Relaxed structures: I4/mmm Ba2HfS4(110) on R3c Ag3AsSe3(11-20)

1 cell of Ba2HfS4(110) on 1 of Ag3AsSe3(11-20), with [1-10] along [1-10-1]; the film is strained by +3.0% and +0.7% in the plane and −1.5% along its normal. The learned potential PET-MAD placed the film on the substrate, for up to three pairs of terminations. DFT then relaxed up to 6 Å on each side of the interface, with the rest of the substrate held and the rest of the film rigid, and the same atoms of each slab alone.

The interface (24 Ag, 8 As, 14 Ba, 7 Hf, 28 S and 24 Se atoms), relaxed in r2SCAN+rVV10:
105
Lattice="7.1638 0 0 3.4982 7.9337 0 0 0 60.48" pbc="T T F"
Se 2.589 0.184 7.23
Se 4.014 4.01 7.803
Ag 4.041 6.663 7.92
Ag 0.713 1.502 8.234
As 3.807 0.775 9.229
Se 8.773 6.748 9.159
Ag 1.893 3.821 9.296
As 5.469 4.712 9.549
Se 6.845 2.76 10.123
Ag 3.541 7.654 10.664
Se 2.557 0.07 11.246
Se 3.93 4.34 11.395
Ag 8.421 5.85 11.585
Ag 1.863 2.37 12.191
Ag 5.138 2.389 12.707
Ag 5.187 5.526 13.228
Se 6.269 0.176 13.297
Se 7.722 4.274 13.484
Ag 7.325 7.743 14.024
Se 3.593 2.936 15.025
As 0.408 0.924 15.212
As 2.157 4.891 15.212
Se 5.342 6.902 15.399
Ag 5.575 3.776 16.399
Se 5.973 0.307 16.939
Se 8.018 4.143 17.126
Ag 3.438 1.56 17.196
Ag 6.887 6.356 17.717
Ag 3.305 6.356 18.383
Ag 7.02 1.56 18.904
Se 4.437 4.143 18.974
Se 2.391 0.307 19.161
Ag 1.994 3.776 19.701
Se 8.924 6.902 20.701
As 3.99 0.924 20.888
As 5.739 4.891 20.888
Se 7.174 2.936 21.075
Ag 3.743 7.743 22.076
Se 4.14 4.274 22.616
Se 2.688 0.176 22.803
Ag 8.769 5.526 22.872
Ag 1.556 2.389 23.393
Ag 5.263 2.431 24.055
Ag 4.749 5.901 24.423
Se 7.644 4.322 24.76
Se 6.148 0.204 24.97
Ag 7.203 7.675 25.553
Se 3.295 2.662 26.295
Ag 5.572 3.782 26.647
As 9.198 4.716 26.595
Se 5.159 6.745 26.773
As 7.437 0.815 26.995
Se 7.572 4.131 28.261
Ag 7.357 6.817 28.385
Ag 4.086 2.741 28.757
Se 9.764 7.74 28.89
S 2.568 0.753 29.672
Hf 4.585 0.67 31.046
S 4.956 3.241 31.012
Ba 4.721 6.387 31.299
Ba 8.318 3.065 31.351
S 8.191 6.161 31.487
S 6.641 0.778 32.71
S 3.082 0.92 33.001
Hf 1.14 0.785 34.548
S 4.689 6.142 34.572
Ba 4.818 3.015 34.685
S 8.233 3.355 34.664
Ba 8.248 6.492 34.655
S 2.943 0.766 36.31
S 6.525 0.766 36.31
Hf 4.734 0.767 38.024
Ba 8.296 3.023 38.025
S 4.723 3.342 38.027
S 8.242 6.125 38.021
Ba 4.67 6.444 38.024
S 2.943 0.766 39.739
S 6.525 0.766 39.739
Hf 1.152 0.767 41.454
Ba 4.714 3.023 41.454
S 8.305 3.342 41.456
S 4.66 6.125 41.451
Ba 8.252 6.444 41.453
S 2.943 0.766 43.168
S 6.525 0.766 43.168
Hf 4.734 0.767 44.883
Ba 8.296 3.023 44.883
S 4.723 3.342 44.885
S 8.242 6.125 44.88
Ba 4.67 6.444 44.882
S 2.943 0.766 46.597
S 6.525 0.766 46.597
Hf 1.102 0.761 48.344
Ba 4.82 3.008 48.269
S 8.309 3.343 48.287
S 4.664 6.116 48.278
Ba 8.351 6.456 48.273
S 3.15 0.76 49.804
S 6.77 0.753 50.281
Ba 8.461 3.107 51.531
Ba 4.852 6.353 51.529
S 4.931 3.231 51.659
S 8.43 6.234 51.68
Hf 4.473 0.766 51.766
S 2.638 0.778 53.249

The strained slab of I4/mmm Ba2HfS4(110) alone (14 Ba, 7 Hf and 28 S atoms), relaxed in r2SCAN+rVV10:
49
Lattice="7.1638 0 0 3.4982 7.9337 0 0 0 38.4" pbc="T T F"
S 2.643 0.766 7.405
Hf 4.469 0.759 8.891
S 4.957 3.222 9.012
S 8.424 6.218 9.007
Ba 8.453 3.094 9.12
Ba 4.869 6.34 9.119
S 6.778 0.732 10.375
S 3.137 0.761 10.847
Hf 1.103 0.751 12.311
Ba 4.83 3.001 12.386
S 8.291 3.327 12.376
S 4.66 6.107 12.379
Ba 8.36 6.441 12.371
S 2.937 0.751 14.054
S 6.519 0.751 14.054
Hf 4.728 0.751 15.769
Ba 8.29 3.008 15.769
S 4.717 3.327 15.771
S 8.236 6.11 15.766
Ba 4.663 6.429 15.768
S 2.937 0.751 17.483
S 6.518 0.751 17.483
Hf 1.146 0.751 19.198
Ba 4.708 3.008 19.198
S 8.299 3.327 19.2
S 4.654 6.11 19.195
Ba 8.245 6.429 19.197
S 2.937 0.751 20.912
S 6.519 0.751 20.912
Hf 4.728 0.751 22.627
Ba 8.29 3.008 22.627
S 4.717 3.327 22.629
S 8.236 6.11 22.624
Ba 4.663 6.429 22.627
S 2.937 0.751 24.341
S 6.518 0.751 24.341
Ba 4.814 2.992 26.013
S 8.302 3.328 26.031
S 4.658 6.101 26.022
Ba 8.345 6.441 26.017
Hf 1.096 0.746 26.088
S 3.144 0.745 27.549
S 6.763 0.738 28.025
Ba 8.455 3.091 29.275
Ba 4.846 6.338 29.273
S 4.925 3.216 29.404
S 8.424 6.219 29.424
Hf 4.466 0.751 29.511
S 2.631 0.763 30.994
